Relaxed structures from a DFT study of interstitial F in amorphous In-Ga-Zn oxide (In:Ga:Zn = 1:1:4)

They can include metastable forms and reference structures, such as a clean host or a free molecule. Learned potentials proposed many of the starting structures, and made any amorphous part.

A periodic cell (FGa12In12O84Zn48, charge -1), relaxed in r2SCAN:
157
Lattice="12.4919 0 0 0 12.4919 0 0 0 12.4919" pbc="T T T"
Ga 2.504 2.082 0.042
Zn 0.59 6.99 0.059
O 1.958 0.323 0.243
O 2.781 4.661 0.154
O 9.571 6.006 0.221
Zn 5.41 10.857 0.224
In 7.431 6.319 0.313
Zn 3.81 6.379 0.349
O 5.632 0.296 0.372
O 5.359 7.479 0.357
O 6.418 4.53 0.466
O 11.262 0.681 0.71
O 8.529 2.16 0.786
O 9.657 9.062 0.908
O 8.41 11.817 1.029
F 11.537 3.835 1.321
Zn 11.635 9.598 1.334
Zn 2.767 11.34 1.347
Zn 0.409 0.237 1.533
Ga 7.382 3.356 1.542
O 3.248 2.439 1.74
O 0.854 10.801 1.787
Zn 4.92 1.222 1.908
Ga 2.991 4.249 1.927
Zn 10.246 5.186 1.918
In 9.652 0.805 1.985
O 0.269 6.772 1.991
O 7.34 7.368 2.117
Zn 5.562 8.323 2.093
O 5.684 10.265 2.081
O 3.767 5.934 2.336
Ga 8.933 8.27 2.417
Zn 7.465 11.082 2.515
O 6.083 2.571 2.613
O 8.439 4.454 2.592
O 3.596 12.45 2.741
Zn 0.016 3.37 3.047
O 9.838 6.809 2.99
O 0.69 1.507 3.059
O 10.7 11.877 3.127
O 1.693 4.405 3.234
In 1.917 6.674 3.183
O 11.608 9.163 3.259
O 2.198 8.753 3.418
Ga 0.814 9.922 3.438
O 8.435 9.682 3.514
Zn 2.608 1.462 3.646
Zn 7.763 5.953 3.636
Zn 11.58 7.193 3.587
Zn 4.933 11.35 3.592
O 9.045 1.721 3.785
O 6.652 12.293 3.817
O 11.095 4.308 3.916
O 5.103 8.224 4.022
Zn 12.101 0.237 4.088
Zn 4.77 6.304 4.117
Zn 10.197 10.35 4.123
Zn 9.301 3.571 4.178
Ga 5.761 3.278 4.299
O 6.11 5.051 4.381
O 3.962 2.886 4.654
Zn 6.864 8.909 4.673
Ga 7.715 0.907 4.803
O 0.678 11.111 4.793
Zn 3.474 8.914 4.89
O 2.957 6.293 4.968
O 7.785 7.314 4.957
Zn 2.455 4.241 5.136
O 3.968 10.824 5.223
O 6.901 2.433 5.497
O 11.747 6.961 5.514
O 2.291 1.053 5.644
O 9.099 4.759 5.826
Zn 2.246 11.617 5.844
O 11.727 0.698 5.889
O 0.655 3.795 5.939
In 11.275 4.875 5.966
O 8.735 0.051 6.117
O 10.434 9.977 6.051
O 6.817 10.157 6.094
Zn 3.939 1.804 6.327
Zn 0.672 1.914 6.371
O 2.53 8.483 6.513
Ga 5.297 11.012 6.531
Ga 10.977 8.243 6.612
Zn 11.908 11.227 6.612
In 7.945 6.407 6.711
O 5.234 0.338 6.815
Zn 8.559 10.698 6.754
Ga 10.163 0.937 6.883
Zn 8.094 3.36 6.935
Ga 2.845 6.666 6.867
O 2.977 4.722 7.014
O 10.093 2.708 7.243
O 9.577 7.494 7.493
O 1.197 11.232 7.504
O 6.827 4.831 7.634
Zn 4.841 4.595 7.814
Zn 1.299 4.219 7.935
O 4.422 6.672 7.854
O 4.559 10.189 8.019
O 4.49 2.573 8.11
O 11.881 4.985 8.083
O 12.033 8.618 8.113
Ga 5.938 1.357 8.221
In 1.572 9.23 8.184
O 10.902 12.274 8.162
O 7.615 1.978 8.274
O 0.641 2.159 8.379
O 7.069 7.597 8.383
Zn 5.246 8.381 8.358
O 1.726 7.009 8.617
Zn 11.364 3.123 8.659
O 8.346 10.435 8.669
Zn 0.63 0.202 8.781
Zn 3.889 11.674 8.929
In 12.126 6.743 9.222
In 8.876 8.468 9.305
O 5.614 0.011 9.53
Zn 2.917 2.452 9.495
O 2.629 0.392 9.556
In 7.019 5.781 9.58
Zn 9.859 11.613 9.592
O 2.275 4.356 9.671
In 3.343 6.293 9.854
Zn 7.174 11.401 9.916
In 8.466 2.433 10.145
O 5.115 5.112 10.127
O 8.574 4.548 10.156
O 10.28 7.161 10.176
O 4.382 8.233 10.153
O 1.53 9.914 10.189
O 10.578 2.761 10.391
O 8.57 0.251 10.621
O 12.429 12.124 10.584
O 10.064 10.019 10.724
Zn 12.077 10.105 10.819
Zn 10.198 5.178 11.014
O 7.542 7.358 10.983
Zn 5.149 0.988 11.128
O 6.633 2.294 11.117
Zn 1.953 11.755 11.072
O 12.26 5.718 11.15
O 3.845 2.378 11.299
Zn 1.234 4.481 11.346
Zn 5.946 8.492 11.25
Zn 2.92 8.99 11.285
In 11.774 1.467 11.43
Zn 5.359 3.748 11.486
O 6.85 10.231 11.489
O 2.385 7.175 11.721
O 0.945 2.638 11.762
Zn 10.333 7.767 12.033
O 12.13 8.691 12.206
Zn 8.801 10.434 12.213
O 3.519 10.562 12.227
Zn 7.545 0.74 12.351

A periodic cell (FGa12In12O84Zn48, charge -1), relaxed in HSE06:
157
Lattice="12.4919 0 0 0 12.4919 0 0 0 12.4919" pbc="T T T"
Ga 2.498 2.095 0.037
Zn 0.595 7.003 0.057
O 1.953 0.339 0.245
O 2.76 4.672 0.161
O 9.55 6.037 0.214
Zn 5.405 10.868 0.228
In 7.416 6.325 0.317
O 5.635 0.304 0.364
Zn 3.798 6.391 0.356
O 5.359 7.479 0.368
O 6.44 4.53 0.466
O 11.258 0.695 0.707
O 8.527 2.153 0.804
O 9.651 9.07 0.911
O 8.412 11.817 1.042
F 11.536 3.865 1.332
Zn 11.631 9.6 1.34
Zn 2.755 11.353 1.343
Zn 0.402 0.248 1.533
Ga 7.388 3.355 1.551
O 3.24 2.454 1.73
O 0.854 10.81 1.796
Zn 4.908 1.24 1.889
Ga 2.974 4.259 1.924
Zn 10.219 5.194 1.899
In 9.655 0.798 1.983
O 0.299 6.788 2.002
O 7.343 7.363 2.115
Zn 5.569 8.332 2.1
O 5.68 10.272 2.083
O 3.755 5.937 2.335
Ga 8.932 8.264 2.41
Zn 7.463 11.075 2.527
O 6.082 2.574 2.609
O 8.444 4.447 2.6
O 3.6 12.462 2.735
O 9.84 6.812 2.98
O 0.681 1.507 3.066
Zn 0.02 3.383 3.05
O 10.701 11.882 3.127
O 1.697 4.414 3.24
In 1.932 6.682 3.19
O 11.613 9.163 3.258
O 2.19 8.754 3.435
Ga 0.812 9.925 3.438
O 8.439 9.666 3.512
Zn 2.6 1.461 3.645
Zn 7.749 5.947 3.633
Zn 11.579 7.194 3.579
Zn 4.934 11.37 3.593
O 9.05 1.713 3.776
O 6.661 12.288 3.83
O 11.103 4.3 3.939
O 5.106 8.22 4.028
Zn 12.099 0.233 4.101
Zn 4.764 6.303 4.119
Zn 10.201 10.346 4.115
Zn 9.318 3.565 4.18
Ga 5.76 3.27 4.294
O 6.096 5.04 4.361
O 3.966 2.885 4.66
Zn 6.876 8.891 4.686
Ga 7.727 0.908 4.799
O 0.676 11.106 4.792
Zn 3.474 8.916 4.895
O 2.953 6.301 4.973
O 7.772 7.287 4.972
Zn 2.453 4.247 5.141
O 3.972 10.825 5.224
O 6.905 2.428 5.487
O 11.739 6.958 5.51
O 2.291 1.052 5.645
O 9.117 4.755 5.843
Zn 2.239 11.617 5.842
O 11.728 0.692 5.9
O 0.653 3.799 5.947
In 11.285 4.883 5.966
O 10.44 9.969 6.047
O 8.736 0.053 6.117
O 6.821 10.161 6.086
Zn 3.944 1.795 6.322
Zn 0.671 1.917 6.37
O 2.548 8.482 6.534
Ga 5.302 11.005 6.525
Ga 10.976 8.239 6.605
Zn 11.906 11.227 6.622
In 7.965 6.391 6.717
O 5.22 0.325 6.834
Zn 8.559 10.701 6.758
Ga 10.165 0.924 6.888
Zn 8.095 3.354 6.937
Ga 2.849 6.665 6.875
O 2.974 4.731 7.014
O 10.083 2.687 7.244
O 9.57 7.505 7.483
O 1.198 11.217 7.506
O 6.833 4.837 7.633
Zn 4.842 4.597 7.815
Zn 1.298 4.221 7.936
O 4.419 6.664 7.864
O 4.586 10.188 8.018
O 4.494 2.572 8.107
O 11.874 4.984 8.083
O 12.04 8.589 8.102
Ga 5.935 1.357 8.221
In 1.559 9.218 8.179
O 10.887 12.253 8.159
O 7.604 1.979 8.281
O 0.646 2.156 8.374
O 7.08 7.576 8.388
Zn 5.251 8.369 8.36
Zn 11.358 3.109 8.648
O 1.726 7.003 8.618
O 8.338 10.416 8.674
Zn 0.655 0.197 8.788
Zn 3.914 11.682 8.916
In 12.13 6.733 9.215
In 8.87 8.459 9.284
O 5.619 0.022 9.535
Zn 2.932 2.458 9.498
O 2.642 0.384 9.558
In 7.024 5.768 9.576
Zn 9.841 11.605 9.593
O 2.281 4.365 9.67
In 3.345 6.295 9.849
Zn 7.165 11.389 9.924
In 8.467 2.422 10.136
O 8.582 4.537 10.134
O 5.122 5.125 10.133
O 10.281 7.179 10.157
O 4.387 8.223 10.152
O 1.53 9.906 10.171
O 10.566 2.682 10.36
O 8.55 0.236 10.622
O 12.442 12.127 10.588
O 10.063 10.015 10.728
Zn 12.081 10.11 10.817
Zn 10.164 5.237 11.003
O 7.535 7.331 10.983
Zn 5.16 1.008 11.129
O 6.648 2.304 11.116
O 12.257 5.736 11.139
Zn 1.963 11.758 11.075
O 3.845 2.386 11.304
Zn 1.227 4.484 11.336
Zn 5.949 8.473 11.254
Zn 2.923 8.995 11.264
In 11.781 1.459 11.43
Zn 5.377 3.754 11.482
O 6.838 10.221 11.495
O 2.392 7.177 11.712
O 0.936 2.64 11.76
Zn 10.323 7.804 12.014
O 12.128 8.7 12.212
Zn 8.79 10.439 12.215
O 3.51 10.569 12.223
Zn 7.554 0.741 12.359
